Relaxed point defects in Sc3Hf7C9 (R-3m)

Each is one defect in a periodic cell, named by the atoms that it adds and removes. Nearby atoms may have rearranged, and its site needn't be the most stable one. Unless it was free, the lattice is the bulk crystal's, which may come from another functional.

O in place of one C atom (C53Hf42OSc18), relaxed in r2SCAN:
114
Lattice="9.8622 5.6939 0 -9.8622 -17.0818 0 -32.8739 -41.7555 -13.4347" pbc="T T T"
Sc -34.576 -48.363 -12.153
Sc -31.173 -48.363 -12.152
Sc -29.585 -45.62 -12.153
Sc -27.883 -42.673 -12.152
Sc -26.301 -39.926 -12.153
Sc -28.003 -36.978 -12.153
Hf -36.153 -51.25 -12.094
Hf -32.874 -45.542 -12.094
Sc -31.271 -42.681 -12.138
Hf -29.594 -39.862 -12.094
Sc -24.616 -36.988 -12.138
Sc -23.012 -34.21 -12.138
C -31.259 -46.482 -10.704
C -26.297 -43.687 -10.704
C -27.974 -40.794 -10.705
C -24.63 -40.788 -10.705
C -23.013 -37.971 -10.732
C -24.666 -35.108 -10.732
C -21.36 -35.108 -10.733
C -19.729 -32.299 -10.705
C -18.052 -29.406 -10.705
Hf -31.272 -44.629 -9.372
Hf -26.299 -41.755 -9.418
Hf -29.584 -41.706 -9.37
Hf -27.992 -38.937 -9.373
Hf -24.615 -38.935 -9.371
Hf -23.011 -36.061 -9.425
Hf -26.302 -36.013 -9.371
Hf -24.7 -33.238 -9.372
Hf -21.324 -33.237 -9.37
Hf -19.724 -30.368 -9.418
Hf -23.011 -30.312 -9.374
Hf -18.033 -27.548 -9.374
C -26.299 -39.854 -8.068
C -24.659 -37.012 -8.067
C -21.365 -37.012 -8.069
C -23.012 -34.16 -8.069
C -19.728 -34.166 -8.07
C -21.372 -31.32 -8.068
C -18.078 -31.318 -8.068
C -19.725 -28.467 -8.067
C -16.433 -28.472 -8.07
C -18.085 -25.625 -8.068
C -14.791 -25.625 -8.067
C -13.15 -22.771 -8.07
Hf -24.656 -35.113 -6.72
Hf -19.724 -32.265 -6.715
Hf -21.368 -29.419 -6.717
Hf -18.081 -29.418 -6.717
Hf -19.724 -26.573 -6.717
Hf -16.437 -26.572 -6.717
Hf -13.15 -26.571 -6.717
Hf -14.793 -23.725 -6.717
Hf -16.437 -20.878 -6.717
Hf -13.15 -20.878 -6.72
Hf -11.506 -18.031 -6.717
Hf -8.218 -18.031 -6.715
C -19.724 -30.372 -5.365
C -18.083 -27.518 -5.368
C -14.789 -27.519 -5.366
C -16.441 -24.671 -5.365
C -13.149 -24.677 -5.368
C -14.796 -21.825 -5.367
C -11.502 -21.824 -5.366
C -13.146 -18.978 -5.365
C -9.862 -18.983 -5.366
C -11.509 -16.131 -5.366
C -8.215 -16.131 -5.367
C -6.575 -13.289 -5.367
Hf -14.841 -25.595 -4.061
Hf -9.862 -22.831 -4.061
Hf -11.55 -19.906 -4.064
Hf -8.174 -19.906 -4.063
Hf -6.572 -17.13 -4.063
Hf -8.259 -14.208 -4.063
Hf -4.882 -14.206 -4.061
Hf -3.29 -11.437 -4.064
Hf -1.601 -8.514 -4.063
Hf -13.15 -22.776 -4.017
Hf -9.863 -17.082 -4.01
Hf -6.575 -11.388 -4.017
C -14.822 -23.737 -2.73
C -13.144 -20.844 -2.73
C -11.514 -18.035 -2.702
C -8.208 -18.036 -2.703
C -9.861 -15.172 -2.703
C -8.244 -12.355 -2.73
C -4.9 -12.349 -2.73
C -6.577 -9.456 -2.73
C -1.615 -6.661 -2.73
Sc -9.862 -18.933 -1.296
Sc -8.258 -16.156 -1.296
Sc -4.871 -16.165 -1.281
Hf -3.279 -13.281 -1.341
Sc -6.572 -13.217 -1.281
Sc -4.99 -10.471 -1.282
Sc -1.603 -10.462 -1.296
Hf 0 -7.602 -1.341
Sc -3.289 -7.524 -1.282
Sc -1.701 -4.78 -1.282
Sc 1.702 -4.78 -1.282
Hf 3.279 -1.893 -1.341
C -6.575 -11.388 0
C -3.247 -11.387 0
C -1.623 -8.576 0
C 1.623 -8.576 0
C -4.931 -8.541 0
C -3.287 -5.694 0
C 0 -5.694 0
C -1.623 -2.812 0
C 1.623 -2.811 0
O 0 0 0
C 3.247 0 0
C 4.931 2.847 0
